Relaxed structures from a DFT study of the aqueous cleavage of the Si-N bond of Si(NH2)2F-NHSiH3 (a cluster model of silicon nitride) by H3PO4 with H3O⁺; 3 further explicit waters, its parts already together

They can include metastable forms and fragments. Learned potentials proposed many of the starting structures.

The reactants' complex (1 F, 20 H, 3 N, 8 O, 1 P and 2 Si atoms, charge +1, singlet), relaxed in B3LYP-D4 in a continuum of water:
35
pbc="F F F"
N 2.308 -1.35 -0.225
Si 1.359 -1.357 -1.774
N 0.461 -2.802 -1.71
F 2.55 -1.326 -2.85
N 0.412 0.01 -1.939
Si 0.748 1.601 -2.572
O -1.422 -2.797 0.362
P -1.546 -1.307 0.839
O -1.927 -0.344 -0.236
O -0.119 -0.986 1.432
O -2.58 -1.41 2.001
O -1.985 2.193 0.753
O 0.461 1.531 1.7
O 2.955 1.226 0.521
O -3.441 0.903 2.724
H 3.101 -2.006 -0.206
H 2.68 -0.381 -0.011
H 0.977 -3.66 -1.5
H -0.757 -2.891 -0.387
H -2.024 1.364 0.216
H 2.17 1.64 -2.982
H -0.116 1.896 -3.741
H 0.492 2.623 -1.53
H -3.138 1.157 3.61
H -0.361 1.962 1.351
H -0.166 -2.981 -2.499
H -2.983 1.518 2.101
H -0.504 -0.065 -1.464
H -2.261 2.917 0.172
H 0.532 1.807 2.627
H 0.103 0 1.564
H 2.077 1.49 0.879
H 1.693 -1.578 0.573
H -2.939 -0.502 2.328
H 3.191 1.906 -0.128

The products' complex (1 F, 20 H, 3 N, 8 O, 1 P and 2 Si atoms, charge +1, singlet), relaxed in B3LYP-D4 in a continuum of water:
35
pbc="F F F"
N -1.815 0.783 -2.127
Si 0.051 1.051 -1.884
N 1.929 1.478 -1.764
F -0.087 2.366 -2.84
N 1.288 -1.993 1.606
Si 3.023 -1.909 1.057
O -1.834 -0.262 0.729
P -0.848 0.936 1.104
O 0.192 0.473 2.092
O -1.692 2.113 1.474
O -0.067 1.255 -0.257
O -3.049 3.003 -0.733
O -0.554 -0.609 4.514
O 0.33 -0.459 -2.496
O -0.591 -2.315 -0.5
H -2.362 1.576 -1.731
H -2.166 -0.068 -1.675
H 2.066 2.417 -1.372
H 2.41 1.474 -2.671
H 1.147 -2.606 2.42
H 3 -1.076 -0.159
H 3.446 -3.295 0.786
H 3.774 -1.287 2.162
H -1.004 0.078 5.027
H -1.406 -1.086 0.367
H 2.445 0.837 -1.151
H -4.003 2.933 -0.58
H 0.904 -1.037 1.86
H -2.629 2.741 0.125
H 0.652 -2.33 0.848
H -0.324 -0.173 3.66
H 1.236 -0.754 -2.672
H -2.061 0.71 -3.12
H -1.11 -3.087 -0.774
H -0.289 -1.878 -1.324

An intermediate (1 F, 20 H, 3 N, 8 O, 1 P and 2 Si atoms, charge +1, singlet), relaxed in B3LYP-D4 in a continuum of water:
35
pbc="F F F"
N 0.88 1.561 -2.107
Si -0.312 1.14 -0.663
N -1.341 0.836 0.941
F 0.166 2.539 0.041
N -1.655 0.99 -1.704
Si -3.34 0.609 -1.475
O -0.491 -2.268 0.529
P 0.72 -1.732 -0.302
O 2.047 -2.072 0.46
O 0.687 -2.305 -1.668
O 0.667 -0.164 -0.268
O 3.027 -0.152 1.953
O -0.479 -1.879 3.056
O 0.758 -0.707 -3.875
O 0.61 0.605 3.069
H 0.63 2.432 -2.588
H 0.908 0.806 -2.824
H -2.044 1.559 1.127
H -0.695 0.847 1.753
H -1.442 1.122 -2.694
H -3.502 -0.68 -0.755
H -3.952 0.52 -2.819
H -4.031 1.652 -0.675
H -0.491 -2.106 1.546
H 2.431 -1.35 1.052
H 0.765 -1.347 -3.121
H 1.52 0.434 2.735
H 3.715 -0.437 2.577
H 3.45 0.525 1.398
H -0.12 -0.963 3.181
H -1.379 -1.859 3.418
H 1.559 -0.904 -4.383
H -1.816 -0.073 0.983
H 1.84 1.684 -1.771
H 0.709 1.138 3.872

An intermediate (1 F, 20 H, 3 N, 8 O, 1 P and 2 Si atoms, charge +1, singlet), relaxed in B3LYP-D4 in a continuum of water:
35
pbc="F F F"
N 0.435 -1.365 -2.058
Si -0.034 -1.214 -0.169
N -1.906 -1.247 -0.648
F -0.054 -2.902 -0.101
N 1.865 -1.235 0.235
Si 2.338 -0.655 1.883
O 1.079 2.468 -1.595
P -0.014 1.986 -0.712
O -0.007 2.764 0.662
O -1.413 2.243 -1.399
O 0.052 0.5 -0.35
O -3.236 1.298 0.242
O -1.442 1.298 2.309
O -0.446 -1.035 1.497
O 2.813 0.38 -1.97
H 0.518 -2.34 -2.363
H 1.331 -0.9 -2.272
H -2.367 -2.023 -0.163
H -2.123 -1.375 -1.642
H 2.377 -0.664 -0.467
H 3.817 -0.566 1.851
H 1.928 -1.657 2.881
H 1.765 0.68 2.109
H -1.072 0.389 2.128
H -1.477 1.41 3.27
H -2.401 -0.39 -0.355
H -2.192 1.943 -0.834
H -0.53 2.293 1.385
H -4.125 1.672 0.335
H 2.22 -2.191 0.105
H -2.796 1.38 1.121
H -0.655 -1.857 1.962
H -0.248 -0.921 -2.682
H 3.692 0.607 -2.304
H 2.31 1.226 -1.892

An intermediate (1 F, 20 H, 3 N, 8 O, 1 P and 2 Si atoms, charge +1, singlet), relaxed in B3LYP-D4 in a continuum of water:
35
pbc="F F F"
N 0.744 0.415 2.042
Si -0.315 -0.873 1.571
N -1.993 -0.381 0.902
F -1.012 -0.941 3.12
N 0.005 -2.555 1.502
Si 0.673 -3.509 0.222
O 1.381 -0.82 -2.435
P 0.872 0.096 -1.297
O 2.123 0.852 -0.802
O -0.161 1.075 -1.922
O 0.242 -0.734 -0.191
O -1.777 2.234 -0.326
O -0.025 3.025 1.504
O 2.004 3.277 -0.247
O -0.27 -2.336 -3.661
H 0.941 0.464 3.041
H 1.611 0.527 1.518
H -2.017 0.58 0.508
H -2.727 -0.438 1.615
H -0.699 -2.941 -3.033
H 2.023 -3.063 -0.201
H 0.787 -4.895 0.746
H -0.192 -3.551 -0.984
H 1.263 3.339 0.414
H 0.695 -1.423 -2.906
H -2.27 -1 0.131
H -0.816 1.571 -1.3
H -0.229 -3.068 2.351
H -1.237 2.705 0.364
H -0.178 3.54 2.311
H -2.422 2.866 -0.679
H 1.728 3.814 -1.007
H 0.187 2.088 1.792
H 2.059 1.891 -0.599
H -0.998 -1.834 -4.063

An intermediate (1 F, 20 H, 3 N, 8 O, 1 P and 2 Si atoms, charge +1, singlet), relaxed in B3LYP-D4 in a continuum of water:
35
pbc="F F F"
N -1.416 1.861 -0.313
Si -1.25 0.063 -0.681
N -2.67 -0.32 0.519
F -2.182 -0.5 -1.88
N 0.12 0.424 -1.956
Si 1.033 -1.039 -2.561
O 1.814 -1.891 1.214
P 0.352 -1.414 1.583
O 0.364 -0.275 2.561
O -0.45 -2.631 1.921
O -0.172 -0.815 0.166
O -2.762 -3.151 0.677
O 2.065 1.909 -0.47
O 0.428 2.215 1.687
O 3.586 -0.063 0.647
H -0.776 2.111 0.5
H -1.142 2.482 -1.086
H -2.491 -0.026 1.487
H -2.829 -1.355 0.55
H 0.832 1.054 -1.512
H 2.206 -1.202 -1.69
H 1.422 -0.727 -3.951
H 0.119 -2.194 -2.505
H 0.358 2.872 2.395
H 2.487 -1.159 1.021
H -3.566 0.102 0.246
H -1.875 -3.079 1.118
H -0.252 0.95 -2.758
H -2.59 -3.573 -0.178
H 2.484 2.705 -0.832
H 1.569 2.199 0.334
H 0.444 1.311 2.118
H -2.362 2.154 -0.034
H 3.108 0.692 0.222
H 3.995 0.309 1.443

An intermediate (1 F, 20 H, 3 N, 8 O, 1 P and 2 Si atoms, charge +1, singlet), relaxed in B3LYP-D4 in a continuum of water:
35
pbc="F F F"
N -0.695 -1.938 -0.846
Si -1.087 -0.041 -0.746
N -1.526 1.806 -0.328
F -2.734 -0.386 -0.902
N -0.886 0.267 -2.469
Si -2.08 0.223 -3.699
O 1.877 2.215 -0.935
P 1.733 1.09 0.179
O 2.969 0.3 0.422
O 1.249 1.898 1.44
O 0.589 0.227 -0.353
O 1.58 0.643 3.732
O 0.378 -1.547 2.478
O -1.35 -0.339 1.109
O 2.069 -2.326 0.479
H -1.37 -2.519 -0.341
H 0.238 -2.162 -0.468
H -1.412 2.05 0.66
H -0.947 2.455 -0.869
H 0.053 0.515 -2.772
H -3.198 1.183 -3.474
H -1.429 0.579 -4.988
H -2.71 -1.117 -3.864
H -2.225 -0.681 1.353
H 2.574 2.874 -0.768
H -2.498 2.014 -0.575
H 2.506 0.585 4.023
H 1.384 1.44 2.326
H 1.095 1.014 4.487
H 1.033 -1.905 1.827
H 0.858 -0.857 2.986
H -0.628 -0.837 1.682
H -0.704 -2.252 -1.82
H 2.748 -3.001 0.627
H 2.547 -1.467 0.408

An intermediate (1 F, 20 H, 3 N, 8 O, 1 P and 2 Si atoms, charge +1, singlet), relaxed in B3LYP-D4 in a continuum of water:
35
pbc="F F F"
N 1.841 1.187 -0.513
Si 0.427 0.317 0.456
N 1.772 -0.306 1.69
F 0.253 1.717 1.374
N -0.997 -0.493 1.482
Si -1.958 0.552 2.611
O 1.493 -2.263 -2.516
P 0.262 -1.714 -1.864
O -0.505 -0.63 -2.603
O -0.706 -2.947 -1.561
O 0.621 -1.136 -0.433
O -2.846 -1.887 -0.308
O 3.631 -0.742 -1.74
O -1.248 3.455 -1.048
O -0.81 0.934 -0.692
H 1.479 1.722 -1.308
H 2.357 1.862 0.062
H 1.453 -1.028 2.346
H 2.149 0.453 2.268
H -1.657 -0.915 0.798
H -1.076 0.978 3.711
H -2.512 1.674 1.835
H -3.046 -0.31 3.125
H -1.045 3.973 -0.253
H 2.538 0.52 -0.908
H 2.566 -0.727 1.194
H -3.467 -2.472 0.154
H -0.659 -1.316 1.998
H -3.392 -1.358 -0.911
H 2.914 -1.358 -2.038
H 4.169 -1.26 -1.123
H -0.96 1.931 -0.822
H -0.682 3.831 -1.742
H -1.553 -2.655 -1.125
H -0.806 0.412 -1.594
